Relaxed structures from a DFT study of a regular O atom near the interface of amorphous SiO2 on amorphous InGaZnO4 (model 2)

They can include metastable forms and reference structures, such as a clean host or a free molecule. Learned potentials proposed many of the starting structures, and made any amorphous part.

A reaction's end (Ga20HIn20O150Si35Zn20, charge +1), relaxed in HSE06:
246
Lattice="11 0 0 0 11 0 0 0 26.7144" pbc="T T T"
O 6.952 1.388 0.12
In 8.331 5.689 0.073
In 0.019 9.027 0.102
O 3.528 9.079 0.127
Zn 9.008 1.134 0.223
O 7.223 3.89 0.516
Zn 10.681 3.517 0.631
O 6.71 6.88 0.727
O 6.818 9.45 0.941
Zn 5.897 0.128 1.026
O 9.757 10.538 0.978
Ga 2.542 10.55 1.119
Zn 2.692 7.585 1.25
O 9.78 7.837 1.339
O 9.478 2.384 1.742
O 3.991 6.274 1.718
O 4.224 0.026 1.823
Zn 2.306 2.593 1.762
O 1.469 9.186 1.814
O 0.952 4.084 2.036
O 9.042 5.319 2.06
O 1.621 0.871 2.154
Zn 10.725 6.524 2.347
In 8.527 9.224 2.283
Zn 10.547 0.755 2.445
In 7.894 3.422 2.605
In 5.748 6.665 2.61
O 1.51 6.845 2.938
O 3.513 3.37 2.968
In 2.874 5.289 3.224
O 6.588 2.009 3.37
O 7.481 7.64 3.457
Ga 4.548 10.273 3.505
O 8.927 10.821 3.533
O 6.758 5.072 3.65
Ga 1.632 8.596 3.65
O 3.526 8.768 3.738
Ga 8.498 5.974 3.817
O 6.349 10.199 3.778
In 0.091 3.64 3.864
Zn 4.793 2.414 4.024
O 0.147 1.658 4.226
Zn 1.9 0.836 4.292
Ga 7.347 0.672 4.432
O 9.145 4.054 4.379
O 4.452 6.283 4.431
O 10.088 6.684 4.4
O 3.849 0.64 4.522
O 0.911 10.018 4.62
O 1.552 4.671 5.092
Zn 6.883 8.688 5.127
Zn 10.077 0.11 5.151
Ga 5.736 5.155 5.34
Ga 3.713 7.733 5.474
O 1.782 7.794 5.548
O 8.613 1.35 5.642
O 4.558 3.677 5.586
O 5.029 9.024 5.98
Ga 2.771 3.643 6.15
In 0.246 6.368 6.122
O 6.639 6.73 6.143
O 8.313 9.571 6.106
O 6.166 0.972 6.256
O 2.332 1.84 6.273
In 9.006 3.248 6.396
O 7.041 4.228 6.416
In 4.311 0.074 6.534
Ga 1.09 9.504 6.472
O 10.994 10.995 6.922
O 3.951 6.698 7.045
O 9.543 5.322 7.086
Zn 7.857 0.39 7.29
Zn 6.158 2.694 7.291
Ga 7.732 5.798 7.331
O 2.694 9.895 7.271
Ga 0.876 1.516 7.414
O 10.854 3.034 7.381
O 10.868 8.342 7.447
Zn 5.551 7.749 7.506
Ga 9.046 8.84 7.584
O 2.812 4.136 7.905
O 8.049 2.278 8.135
O 1.046 6.109 8.174
Ga 2.952 5.97 8.376
O 8.21 7.399 8.352
O 4.401 0.626 8.601
Zn 10.921 4.543 8.602
O 8.369 10.121 8.789
Zn 3.319 2.527 8.893
O 5.401 3.075 9.021
O 1.634 1.485 9.091
O 7.175 5.266 9.076
O 5.417 8.75 9.068
Ga 0.645 7.827 9.234
In 3.538 9.71 9.178
O 2.554 7.747 9.552
Ga 8.601 2.706 9.814
O 4.154 5.767 9.82
Ga 8.69 6.197 9.829
Ga 5.64 4.663 9.927
Zn 9.828 10.578 10.022
O 9.486 4.399 10.132
O 0.493 9.579 10.051
O 9.948 1.513 10.201
O 10.305 7.089 10.242
In 7.031 8.98 10.296
In 5.277 1.352 10.413
Ga 0.678 1.994 10.548
O 3.703 2.642 10.869
O 1.04 3.786 10.922
O 7.354 2.167 11.103
Ga 3.675 7.078 11.143
O 3.471 10.566 11.061
O 7.856 7.151 11.188
O 6.095 10.648 11.303
O 8.718 9.747 11.527
Ga 2.741 3.892 11.7
O 5.914 4.76 11.757
In 1.557 10.107 11.752
Zn 10.574 4.68 11.918
O 5.27 7.862 11.889
O 0.913 1.094 12.124
O 2.981 5.671 12.252
In 9.636 7.957 12.25
O 2.682 8.258 12.282
In 7.646 0.42 12.416
Zn 6.904 3.392 12.678
In 4.383 9.644 12.741
O 10.745 6.314 12.847
In 6.667 6.433 12.773
Zn 1.435 7.049 13.17
O 0.288 9.059 13.311
O 6.214 1.811 13.493
O 2.623 3.417 13.479
O 10.335 3.442 13.626
O 8.063 4.712 13.574
O 8.142 7.579 13.849
O 2.427 10.476 13.806
O 8.931 0.658 13.902
In 0.966 2.112 13.899
O 5.562 10.457 14.192
In 3.471 5.105 14.262
O 5.277 6.234 14.436
Si 1.124 9.851 14.489
Si 9.168 4.065 14.589
Si 5.622 0.967 14.748
O 0.155 0.057 15.016
O 2.166 6.508 15.075
O 4.184 1.553 15.221
Si 9.52 10.941 15.179
Si 8.157 8.084 15.379
O 9.008 9.439 15.404
O 8.32 2.996 15.472
Si 5.299 7.243 15.732
O 4.021 8.231 15.669
O 1.657 2.437 15.752
O 9.858 4.984 15.762
O 6.596 8.16 15.835
O 1.429 8.915 15.767
O 6.599 1.109 16.052
Si 3.19 2.421 16.118
Si 2.507 7.762 16.051
O 3.883 4.001 16.156
O 9.18 0.739 16.538
Si 7.98 1.813 16.504
O 8.812 7.178 16.533
O 5.113 6.225 16.983
Si 9.39 5.791 17.078
Si 4.664 4.743 17.422
O 2.503 7.471 17.631
O 3.231 1.967 17.663
O 5.927 3.885 17.854
O 7.945 2.369 18.026
O 8.273 5.013 17.951
O 10.557 6.154 18.151
O 0.812 0.783 18.375
Si 7.397 3.791 18.521
O 3.66 4.828 18.661
Si 2.083 1.777 18.76
Si 2.555 7.898 19.178
O 9.932 9.764 19.227
O 1.439 3.169 19.262
O 2.963 9.439 19.418
Si 10.912 0.074 19.512
Si 10.875 6.5 19.692
O 1.109 7.528 19.792
O 2.93 1.061 19.947
O 3.634 7.047 20.01
O 7.344 3.841 20.133
Si 3.808 5.455 20.147
O 9.935 1.126 20.279
O 9.685 7.401 20.42
O 0.147 5.12 20.495
Si 2.579 10.591 20.493
Si 9.447 8.975 20.565
O 0.972 10.53 20.626
Si 1.293 3.972 20.657
O 5.274 5.29 20.735
H 7.149 8.289 20.802
O 2.675 4.736 21.034
O 7.739 9.032 20.991
Si 6.491 4.456 21.364
Si 9.423 0.625 21.727
O 7.793 0.545 21.811
O 1.01 2.85 21.779
O 9.783 9.983 21.798
O 3.264 10.419 21.916
O 7.362 5.506 22.203
O 5.864 3.277 22.258
O 5.721 9.832 22.34
Si 7.28 10.113 22.355
O 10.044 1.522 22.886
Si 4.423 10.589 22.999
Si 0.462 2.28 23.18
O 4.93 1.082 23.296
O 8.668 7.499 23.321
O 9.643 5.134 23.386
Si 8.236 5.928 23.5
Si 5.304 2.621 23.604
O 7.947 9.86 23.779
O 1.364 1.237 24.032
O 3.936 3.306 24.171
O 0.4 3.506 24.192
O 0.974 6.006 24.295
O 3.915 9.907 24.344
Si 8.889 8.669 24.429
Si 10.771 4.941 24.504
O 6.453 2.785 24.737
O 3.248 7.359 24.794
O 10.356 9.076 24.847
O 7.53 5.648 24.886
Si 2.095 6.383 25.399
Si 4.017 8.668 25.377
O 5.605 8.355 25.462
Si 1.194 1.286 25.667
Si 3.463 3.511 25.707
O 8.162 8.194 25.803
O 2.81 4.97 25.889
O 10.201 4.925 26.035
O 10.771 1.847 26.174
O 2.353 2.394 26.242
O 1.543 10.834 26.264
Si 6.353 2.848 26.364
O 4.755 3.137 26.646
O 1.347 7.15 26.598
Si 6.746 8.242 26.573

A reaction's end (Ga20HIn20O150Si35Zn20, charge +1), relaxed in HSE06:
246
Lattice="11 0 0 0 11 0 0 0 26.7144" pbc="T T T"
O 6.957 1.415 0.116
In 0.013 8.996 0.078
O 3.503 9.066 0.115
Zn 9.008 1.127 0.232
In 8.384 5.744 0.169
O 7.235 3.917 0.543
Zn 10.692 3.494 0.654
O 6.712 6.901 0.745
O 6.812 9.474 0.911
O 9.744 10.497 0.949
Zn 5.887 0.16 1.011
Ga 2.526 10.528 1.11
Zn 2.688 7.576 1.258
O 9.722 7.77 1.267
O 3.985 6.262 1.719
O 4.217 0.008 1.809
O 9.478 2.362 1.758
Zn 2.315 2.561 1.776
O 1.444 9.168 1.813
O 0.966 4.057 2.053
O 9.068 5.295 2.116
O 1.613 0.844 2.15
In 8.506 9.204 2.265
Zn 10.548 0.725 2.447
Zn 10.708 6.544 2.376
In 7.894 3.406 2.621
In 5.739 6.646 2.624
O 1.502 6.834 2.937
O 3.527 3.353 2.965
In 2.862 5.266 3.217
O 6.589 1.986 3.368
O 7.483 7.625 3.452
Ga 4.552 10.259 3.493
O 8.937 10.794 3.516
O 6.759 5.058 3.659
Ga 1.638 8.584 3.656
O 3.532 8.751 3.722
O 6.355 10.182 3.767
In 0.088 3.619 3.875
Ga 8.494 5.955 3.858
Zn 4.797 2.397 4.033
O 0.147 1.635 4.226
Zn 1.902 0.823 4.309
Ga 7.349 0.652 4.434
O 9.147 4.041 4.402
O 4.448 6.262 4.429
O 10.081 6.697 4.417
O 3.855 0.62 4.519
O 0.916 10.004 4.624
O 1.554 4.659 5.089
Zn 6.892 8.674 5.125
Zn 10.076 0.083 5.153
Ga 5.731 5.139 5.351
Ga 3.718 7.715 5.473
O 1.792 7.78 5.546
O 8.619 1.333 5.636
O 4.558 3.659 5.59
O 5.035 9.006 5.97
In 0.247 6.36 6.134
O 6.649 6.715 6.133
O 8.326 9.558 6.097
O 6.175 0.955 6.248
Ga 2.769 3.631 6.151
O 2.328 1.829 6.263
In 9.011 3.23 6.411
O 7.041 4.213 6.419
In 4.323 0.054 6.533
Ga 1.097 9.492 6.477
O 0 10.982 6.923
O 3.966 6.678 7.04
O 9.549 5.307 7.087
Zn 7.864 0.378 7.293
Zn 6.162 2.677 7.294
Ga 7.739 5.784 7.33
O 2.704 9.881 7.269
Ga 0.88 1.503 7.417
O 10.864 3.025 7.386
O 10.875 8.328 7.443
Zn 5.561 7.736 7.504
Ga 9.051 8.829 7.583
O 2.815 4.126 7.904
O 8.052 2.263 8.138
O 1.055 6.097 8.175
O 8.214 7.386 8.342
Ga 2.961 5.962 8.377
O 4.41 0.621 8.594
Zn 10.938 4.528 8.621
O 8.374 10.11 8.784
Zn 3.327 2.518 8.892
O 5.408 3.068 9.021
O 1.644 1.472 9.089
O 7.182 5.256 9.072
O 5.426 8.751 9.055
Ga 0.653 7.82 9.237
In 3.547 9.705 9.18
O 2.562 7.74 9.545
Ga 8.605 2.695 9.82
O 4.166 5.763 9.817
Ga 8.696 6.188 9.826
Ga 5.65 4.655 9.929
O 0.495 9.572 10.047
Zn 9.825 10.569 10.029
O 9.489 4.389 10.133
O 9.959 1.504 10.186
O 10.308 7.082 10.235
In 7.025 8.97 10.307
In 5.282 1.352 10.417
Ga 0.686 1.989 10.544
O 3.705 2.639 10.864
O 1.044 3.786 10.905
O 7.361 2.159 11.108
Ga 3.686 7.073 11.142
O 3.475 10.562 11.058
O 7.863 7.143 11.182
O 6.094 10.646 11.296
O 8.713 9.741 11.527
Ga 2.744 3.891 11.695
In 1.559 10.106 11.746
O 5.932 4.756 11.755
Zn 10.579 4.672 11.926
O 5.282 7.867 11.878
O 0.918 1.093 12.121
O 2.991 5.668 12.246
In 9.642 7.954 12.25
O 2.689 8.254 12.276
In 7.628 0.406 12.434
Zn 6.927 3.394 12.685
In 4.377 9.638 12.75
O 10.757 6.314 12.838
In 6.679 6.429 12.774
Zn 1.445 7.047 13.176
O 0.297 9.06 13.301
O 6.207 1.825 13.491
O 2.626 3.416 13.47
O 10.347 3.449 13.633
O 8.08 4.718 13.583
O 8.155 7.578 13.841
O 2.436 10.473 13.798
O 8.936 0.649 13.896
In 0.97 2.111 13.899
O 5.58 10.469 14.171
In 3.478 5.1 14.262
O 5.286 6.232 14.42
Si 1.131 9.85 14.482
Si 9.183 4.073 14.605
Si 5.623 0.974 14.747
O 0.163 0.06 15.004
O 2.177 6.508 15.074
O 4.181 1.543 15.229
Si 9.528 10.934 15.174
Si 8.165 8.081 15.375
O 9.03 9.428 15.396
O 8.334 2.995 15.472
O 4.03 8.241 15.621
O 1.663 2.452 15.745
Si 5.306 7.25 15.712
O 9.874 4.986 15.783
O 6.599 8.173 15.806
O 1.435 8.912 15.756
O 6.605 1.111 16.043
Si 2.525 7.77 16.041
Si 3.194 2.428 16.121
O 3.901 4.002 16.145
O 9.186 0.733 16.529
Si 7.989 1.809 16.501
O 8.793 7.162 16.528
O 5.112 6.235 16.961
Si 9.406 5.801 17.101
Si 4.679 4.752 17.413
O 2.556 7.502 17.62
O 3.221 1.996 17.668
O 5.951 3.906 17.838
O 7.948 2.358 18.021
O 8.313 4.996 17.981
O 10.561 6.211 18.167
O 0.797 0.814 18.357
Si 7.412 3.782 18.519
O 3.676 4.828 18.652
Si 2.062 1.802 18.759
Si 2.615 7.921 19.173
O 9.871 9.825 19.222
O 1.422 3.195 19.268
O 3.041 9.456 19.422
Si 10.903 0.088 19.499
Si 10.9 6.564 19.709
O 1.173 7.542 19.777
O 2.918 1.09 19.94
O 3.688 7.052 19.994
O 7.335 3.797 20.135
Si 3.817 5.461 20.137
O 9.99 1.18 20.296
O 0.146 5.165 20.503
O 9.76 7.474 20.471
Si 2.595 10.609 20.473
Si 9.377 9.043 20.576
O 0.994 10.499 20.552
Si 1.283 4.009 20.656
O 5.266 5.244 20.752
O 2.67 4.765 21.023
O 7.797 8.973 21.096
Si 6.449 4.364 21.354
Si 9.442 0.646 21.723
O 7.812 0.57 21.776
O 1.01 2.904 21.803
O 9.878 10.042 21.8
O 3.231 10.487 21.926
O 5.813 3.186 22.239
Si 7.273 10.097 22.205
O 7.325 5.354 22.278
O 5.698 9.915 22.299
H 8.218 7.755 22.38
O 10.03 1.564 22.897
Si 4.406 10.601 22.998
Si 0.454 2.298 23.181
O 8.49 7.45 23.277
O 4.875 1.076 23.432
O 9.645 5.178 23.441
Si 5.279 2.614 23.635
Si 8.164 5.762 23.566
O 7.909 9.851 23.694
O 1.355 1.248 24.034
O 3.931 3.35 24.193
O 0.378 3.502 24.225
O 0.972 6 24.311
O 3.882 9.857 24.311
Si 8.821 8.743 24.422
Si 10.782 4.939 24.551
O 6.45 2.846 24.744
O 3.248 7.319 24.804
O 10.322 8.986 24.796
O 7.533 5.642 24.983
Si 2.09 6.367 25.418
Si 3.992 8.65 25.363
O 5.577 8.333 25.461
Si 1.192 1.277 25.666
Si 3.458 3.509 25.732
O 8.109 8.196 25.752
O 2.774 4.953 25.938
O 10.207 4.927 26.076
O 10.774 1.837 26.194
O 2.364 2.367 26.252
O 1.518 10.811 26.252
Si 6.362 2.887 26.375
O 1.334 7.156 26.6
Si 6.712 8.248 26.571
O 4.759 3.151 26.665

A reaction's end (Ga20HIn20O150Si35Zn20, charge +1), relaxed in r2SCAN:
246
Lattice="11 0 0 0 11 0 0 0 26.7144" pbc="T T T"
O 6.994 1.46 0.144
In 0.012 8.992 0.071
O 3.494 9.056 0.141
In 8.429 5.837 0.202
Zn 9.02 1.138 0.259
Zn 10.705 3.503 0.648
O 7.25 3.973 0.551
O 6.695 6.949 0.752
O 6.796 9.534 0.917
O 9.741 10.49 0.96
Zn 5.931 0.261 1.127
Ga 2.53 10.514 1.113
O 9.685 7.728 1.231
Zn 2.67 7.563 1.272
O 3.959 6.231 1.692
O 4.216 0.026 1.814
O 9.516 2.376 1.795
Zn 2.329 2.53 1.768
O 1.422 9.162 1.819
O 0.999 4.052 2.038
O 9.086 5.293 2.149
O 1.601 0.828 2.156
In 8.48 9.199 2.269
Zn 10.687 6.551 2.396
Zn 10.553 0.7 2.462
In 7.88 3.411 2.609
In 5.712 6.641 2.616
O 3.55 3.324 2.943
O 1.479 6.823 2.938
In 2.831 5.23 3.197
O 6.574 1.936 3.304
O 7.474 7.616 3.457
Ga 4.548 10.234 3.483
O 8.938 10.796 3.521
O 6.741 5.041 3.654
Ga 1.617 8.572 3.659
O 3.522 8.726 3.7
O 6.358 10.166 3.748
In 0.052 3.598 3.833
Ga 8.479 5.95 3.889
Zn 4.802 2.373 4.022
O 0.147 1.619 4.249
Zn 1.902 0.815 4.302
Ga 7.342 0.646 4.438
O 9.127 4.046 4.425
O 4.429 6.239 4.419
O 10.062 6.724 4.435
O 3.847 0.607 4.498
O 0.903 9.999 4.625
O 1.541 4.631 5.077
Zn 6.884 8.662 5.122
Zn 10.065 0.07 5.16
Ga 5.712 5.123 5.348
Ga 3.71 7.697 5.463
O 1.786 7.762 5.546
O 8.62 1.337 5.635
O 4.552 3.621 5.588
O 5.025 8.998 5.953
Ga 2.755 3.602 6.14
In 0.236 6.326 6.145
O 6.651 6.718 6.113
O 8.317 9.56 6.086
O 6.172 0.951 6.215
O 2.338 1.787 6.271
In 9.026 3.233 6.437
O 7.024 4.209 6.417
In 4.301 0.059 6.517
Ga 1.079 9.471 6.474
O 10.972 10.96 6.936
O 3.985 6.647 7.026
O 9.54 5.298 7.117
Zn 7.857 0.377 7.29
Zn 6.144 2.667 7.275
Ga 7.726 5.782 7.327
O 2.687 9.867 7.257
Ga 0.877 1.472 7.423
O 10.887 3.016 7.423
O 10.861 8.303 7.44
Zn 5.568 7.734 7.49
Ga 9.041 8.826 7.577
O 2.8 4.1 7.897
O 8.037 2.253 8.133
O 1.066 6.082 8.186
Ga 2.971 5.941 8.363
O 8.191 7.392 8.353
O 4.418 0.615 8.577
Zn 0.023 4.483 8.703
O 8.366 10.116 8.777
Zn 3.336 2.491 8.866
O 5.4 3.053 9.006
O 5.414 8.738 9.042
O 1.663 1.419 9.089
O 7.189 5.229 9.071
Ga 0.66 7.806 9.228
In 3.534 9.708 9.171
O 2.574 7.737 9.536
Ga 8.598 2.689 9.814
O 4.168 5.744 9.807
Ga 8.711 6.163 9.815
Ga 5.651 4.634 9.923
O 0.501 9.565 10.025
Zn 9.829 10.562 10.01
O 9.959 1.496 10.163
O 9.489 4.373 10.152
O 10.326 7.057 10.233
In 7.026 8.938 10.298
In 5.269 1.333 10.428
Ga 0.689 1.983 10.519
O 3.679 2.629 10.843
O 1.037 3.809 10.819
O 7.353 2.151 11.1
Ga 3.701 7.08 11.118
O 3.492 10.595 11.051
O 7.883 7.116 11.178
O 6.095 10.619 11.306
O 8.73 9.733 11.515
Ga 2.736 3.912 11.649
In 1.567 10.116 11.731
O 5.906 4.736 11.755
Zn 10.578 4.669 11.915
O 5.307 7.863 11.852
O 0.909 1.101 12.102
O 2.978 5.685 12.22
In 9.662 7.944 12.242
O 2.709 8.266 12.265
In 7.641 0.395 12.43
Zn 6.934 3.389 12.672
In 4.401 9.644 12.746
In 6.695 6.413 12.768
O 10.778 6.297 12.851
Zn 1.466 7.045 13.152
O 0.306 9.067 13.291
O 2.604 3.42 13.425
O 6.203 1.83 13.48
O 8.085 4.734 13.547
O 10.35 3.464 13.617
O 8.173 7.58 13.833
O 2.45 10.491 13.791
O 8.977 0.708 13.866
In 0.965 2.103 13.893
In 3.482 5.091 14.237
O 5.61 10.468 14.182
O 5.29 6.236 14.404
Si 1.144 9.857 14.474
Si 9.186 4.098 14.586
Si 5.629 0.983 14.746
O 0.181 0.076 14.996
O 2.179 6.505 15.066
O 4.175 1.541 15.22
Si 9.54 10.973 15.152
Si 8.172 8.107 15.36
O 9.013 9.473 15.361
O 8.319 3.03 15.454
O 4.03 8.251 15.602
O 1.662 2.483 15.737
Si 5.309 7.259 15.696
O 9.867 5.019 15.766
O 6.603 8.182 15.789
O 1.435 8.917 15.75
O 6.611 1.138 16.045
Si 2.527 7.771 16.032
Si 3.195 2.436 16.114
O 3.915 4.006 16.13
O 9.203 0.775 16.509
Si 7.996 1.844 16.494
O 8.819 7.212 16.527
O 5.118 6.247 16.952
Si 9.407 5.833 17.091
Si 4.678 4.764 17.405
O 2.562 7.514 17.617
O 3.218 2.007 17.663
O 5.946 3.915 17.855
O 7.969 2.393 18.017
O 8.298 5.038 17.966
O 10.568 6.22 18.163
O 0.786 0.824 18.348
Si 7.417 3.811 18.523
O 3.658 4.839 18.634
Si 2.052 1.816 18.752
Si 2.615 7.933 19.173
O 9.858 9.836 19.223
O 1.406 3.21 19.258
O 3.041 9.47 19.431
Si 10.892 0.102 19.496
Si 10.896 6.575 19.71
O 1.17 7.556 19.78
O 2.906 1.111 19.94
O 3.688 7.058 19.991
O 7.358 3.822 20.142
Si 3.812 5.464 20.126
O 9.981 1.195 20.3
O 0.137 5.176 20.511
O 9.748 7.482 20.472
Si 2.587 10.627 20.48
Si 9.364 9.052 20.581
O 0.985 10.511 20.552
Si 1.274 4.014 20.655
O 5.265 5.236 20.733
O 2.667 4.767 21.018
O 7.78 8.986 21.101
Si 6.45 4.371 21.36
Si 9.43 0.659 21.729
O 7.796 0.585 21.777
O 1.006 2.902 21.8
O 9.869 10.052 21.806
O 3.218 10.523 21.937
O 5.812 3.184 22.239
Si 7.253 10.112 22.213
O 7.303 5.365 22.306
O 5.677 9.918 22.319
H 8.205 7.764 22.385
O 10.021 1.573 22.908
Si 4.388 10.615 23.021
Si 0.454 2.299 23.185
O 8.482 7.464 23.286
O 9.639 5.177 23.446
O 4.883 1.082 23.467
Si 5.288 2.626 23.648
Si 8.16 5.774 23.587
O 7.899 9.873 23.7
O 1.356 1.243 24.036
O 3.935 3.363 24.206
O 0.391 3.507 24.231
O 0.973 6.009 24.308
O 3.835 9.869 24.324
Si 8.814 8.764 24.426
Si 10.784 4.944 24.554
O 6.466 2.875 24.751
O 3.252 7.315 24.829
O 10.325 8.995 24.785
O 7.549 5.674 25.018
Si 2.084 6.364 25.431
Si 3.98 8.663 25.377
O 5.574 8.379 25.451
Si 1.193 1.266 25.671
Si 3.462 3.508 25.749
O 8.102 8.239 25.767
O 2.75 4.942 25.957
O 10.219 4.933 26.085
O 10.774 1.835 26.204
O 2.377 2.346 26.263
O 1.51 10.793 26.255
Si 6.385 2.929 26.386
O 1.316 7.154 26.611
Si 6.695 8.303 26.579
O 4.772 3.167 26.679

A reaction's end (Ga20HIn20O150Si35Zn20, charge +1), relaxed in r2SCAN:
246
Lattice="11 0 0 0 11 0 0 0 26.7144" pbc="T T T"
In 8.389 5.784 0.102
In 0.071 9.067 0.083
O 7.038 1.441 0.186
O 3.607 9.05 0.167
Zn 9.056 1.147 0.256
O 7.256 3.96 0.519
Zn 10.738 3.522 0.616
O 6.683 6.975 0.705
O 6.89 9.578 0.968
O 9.812 10.54 1.01
Ga 2.624 10.536 1.133
O 9.775 7.794 1.25
Zn 2.696 7.57 1.253
Zn 6.124 0.36 1.483
Zn 2.367 2.551 1.742
O 3.973 6.23 1.682
O 9.554 2.41 1.79
O 1.501 9.182 1.813
O 4.287 0.025 1.855
O 1.025 4.069 2.023
O 9.068 5.327 2.082
O 1.662 0.847 2.168
In 8.568 9.194 2.295
Zn 10.707 6.527 2.35
Zn 10.603 0.729 2.455
In 7.89 3.411 2.574
In 5.728 6.643 2.591
O 3.588 3.337 2.924
O 1.491 6.825 2.913
O 6.578 1.861 3.211
In 2.843 5.234 3.186
O 7.483 7.609 3.445
Ga 4.537 10.21 3.517
O 8.933 10.807 3.542
O 6.744 5.026 3.622
Ga 1.621 8.566 3.646
O 3.524 8.702 3.717
O 6.356 10.17 3.743
In 0.059 3.603 3.805
Ga 8.49 5.949 3.844
Zn 4.804 2.35 4.007
O 0.157 1.626 4.236
Zn 1.916 0.819 4.298
O 9.126 4.046 4.384
O 4.438 6.234 4.412
O 10.075 6.707 4.405
O 3.857 0.601 4.52
Ga 7.349 0.631 4.462
O 0.909 9.997 4.612
O 1.548 4.629 5.059
Zn 6.888 8.646 5.114
Zn 10.079 0.092 5.151
Ga 5.719 5.116 5.322
Ga 3.709 7.688 5.462
O 1.78 7.756 5.541
O 8.626 1.355 5.633
O 4.565 3.606 5.572
O 5.029 8.998 5.946
Ga 2.762 3.603 6.124
In 0.232 6.327 6.131
O 6.642 6.718 6.1
O 8.299 9.569 6.086
O 6.179 0.957 6.2
O 2.333 1.793 6.262
In 9.028 3.249 6.421
O 7.028 4.21 6.396
In 4.311 0.05 6.53
Ga 1.077 9.47 6.464
O 10.974 10.965 6.923
O 3.978 6.656 7.03
O 9.533 5.304 7.098
Zn 7.866 0.392 7.295
Zn 6.14 2.678 7.268
Ga 7.72 5.787 7.313
O 2.684 9.863 7.255
Ga 0.874 1.481 7.413
O 10.881 3.023 7.415
O 10.852 8.309 7.432
Zn 5.567 7.736 7.487
Ga 9.031 8.833 7.573
O 2.804 4.107 7.879
O 8.028 2.265 8.125
O 1.052 6.082 8.18
O 8.179 7.394 8.34
Ga 2.957 5.945 8.36
O 4.414 0.609 8.581
Zn 0.007 4.487 8.7
O 8.357 10.12 8.777
Zn 3.326 2.501 8.86
O 5.386 3.053 8.997
O 5.402 8.739 9.04
O 1.657 1.425 9.08
O 7.166 5.237 9.054
Ga 0.641 7.807 9.224
In 3.517 9.703 9.175
O 2.554 7.736 9.54
Ga 8.58 2.69 9.812
O 4.141 5.741 9.811
Ga 8.686 6.168 9.81
Ga 5.631 4.637 9.913
O 0.483 9.566 10.025
Zn 9.812 10.564 10.02
O 9.468 4.377 10.142
O 9.945 1.499 10.151
O 10.302 7.06 10.225
In 7.007 8.944 10.302
In 5.252 1.334 10.431
Ga 0.677 1.982 10.509
O 3.665 2.634 10.839
O 1.021 3.808 10.811
O 7.332 2.146 11.098
Ga 3.674 7.074 11.128
O 3.471 10.591 11.055
O 7.854 7.117 11.173
O 6.073 10.618 11.317
O 8.709 9.735 11.52
Ga 2.718 3.911 11.652
O 5.886 4.734 11.743
In 1.545 10.107 11.736
Zn 10.557 4.669 11.904
O 5.279 7.86 11.86
O 0.888 1.095 12.091
O 2.956 5.68 12.234
In 9.634 7.94 12.242
O 2.684 8.262 12.273
In 7.616 0.396 12.44
Zn 6.899 3.384 12.669
O 10.754 6.295 12.844
In 6.661 6.408 12.769
In 4.377 9.643 12.754
Zn 1.439 7.044 13.163
O 0.28 9.056 13.298
O 2.573 3.408 13.423
O 6.161 1.828 13.483
O 8.054 4.736 13.525
O 10.32 3.468 13.6
O 8.973 0.743 13.848
O 8.137 7.58 13.828
O 2.419 10.487 13.795
In 0.925 2.097 13.88
O 5.577 10.468 14.2
In 3.436 5.073 14.26
O 5.252 6.211 14.415
Si 1.115 9.85 14.48
Si 9.153 4.101 14.566
Si 5.592 0.987 14.759
O 0.147 0.065 14.999
O 2.142 6.5 15.077
Si 9.505 10.993 15.142
O 4.139 1.538 15.242
O 8.924 9.512 15.327
O 8.28 3.035 15.429
Si 8.143 8.113 15.353
O 4.002 8.228 15.633
O 1.606 2.461 15.73
O 9.829 5.023 15.743
Si 5.274 7.225 15.715
O 6.581 8.13 15.813
O 1.412 8.915 15.759
O 6.582 1.152 16.05
Si 3.132 2.409 16.135
Si 2.492 7.76 16.053
O 3.831 3.986 16.169
O 9.174 0.795 16.5
Si 7.968 1.866 16.49
O 8.87 7.259 16.502
O 5.062 6.214 16.968
Si 9.364 5.841 17.065
Si 4.617 4.738 17.434
O 2.502 7.498 17.638
O 3.124 1.944 17.675
O 5.88 3.869 17.855
O 8.178 5.09 17.873
O 7.961 2.436 18.006
O 10.508 6.143 18.175
O 0.682 0.796 18.423
Si 7.367 3.846 18.498
O 3.626 4.822 18.684
Si 1.969 1.781 18.781
Si 2.515 7.904 19.201
O 1.354 3.194 19.265
O 9.815 9.775 19.283
O 2.908 9.449 19.468
Si 10.795 0.063 19.569
Si 10.806 6.527 19.723
O 1.064 7.532 19.787
O 2.821 1.076 19.971
O 3.586 7.041 20.033
O 7.336 3.907 20.112
Si 3.769 5.452 20.176
O 9.845 1.112 20.388
O 0.09 5.143 20.534
O 9.627 7.408 20.45
Si 2.477 10.604 20.524
Si 9.245 8.968 20.601
Si 1.227 3.985 20.672
O 0.876 10.515 20.661
O 5.226 5.274 20.791
O 7.624 9.056 20.903
O 2.625 4.723 21.052
Si 6.49 4.477 21.371
Si 9.371 0.578 21.843
O 0.942 2.846 21.79
O 9.696 9.933 21.905
O 7.736 0.536 21.983
O 3.118 10.496 21.977
Si 7.14 10.032 22.101
O 7.381 5.49 22.242
O 5.906 3.263 22.264
O 5.574 9.884 22.303
O 10.035 1.484 22.989
Si 4.318 10.652 23.008
Si 0.462 2.258 23.208
O 4.859 1.125 23.345
O 9.679 5.032 23.408
O 8.853 7.43 23.353
Si 8.3 5.881 23.508
Si 5.325 2.645 23.62
O 7.631 9.602 23.729
O 1.398 1.214 24.042
O 3.984 3.387 24.197
O 0.483 3.483 24.243
H 6.816 9.317 24.236
O 1.022 6.01 24.286
Si 8.948 8.626 24.415
O 3.847 9.934 24.359
Si 10.834 4.92 24.517
O 6.487 2.778 24.755
O 3.365 7.339 24.839
O 10.321 9.271 24.817
O 7.588 5.689 24.912
Si 2.146 6.395 25.395
O 5.711 8.577 25.403
Si 4.059 8.712 25.386
Si 1.245 1.27 25.677
Si 3.502 3.53 25.737
O 8.185 8.255 25.798
O 2.804 4.974 25.939
O 10.262 4.944 26.055
O 10.821 1.826 26.211
O 2.408 2.376 26.255
O 1.598 10.81 26.279
Si 6.403 2.876 26.381
O 1.37 7.217 26.55
Si 6.781 8.371 26.616
O 4.799 3.161 26.674
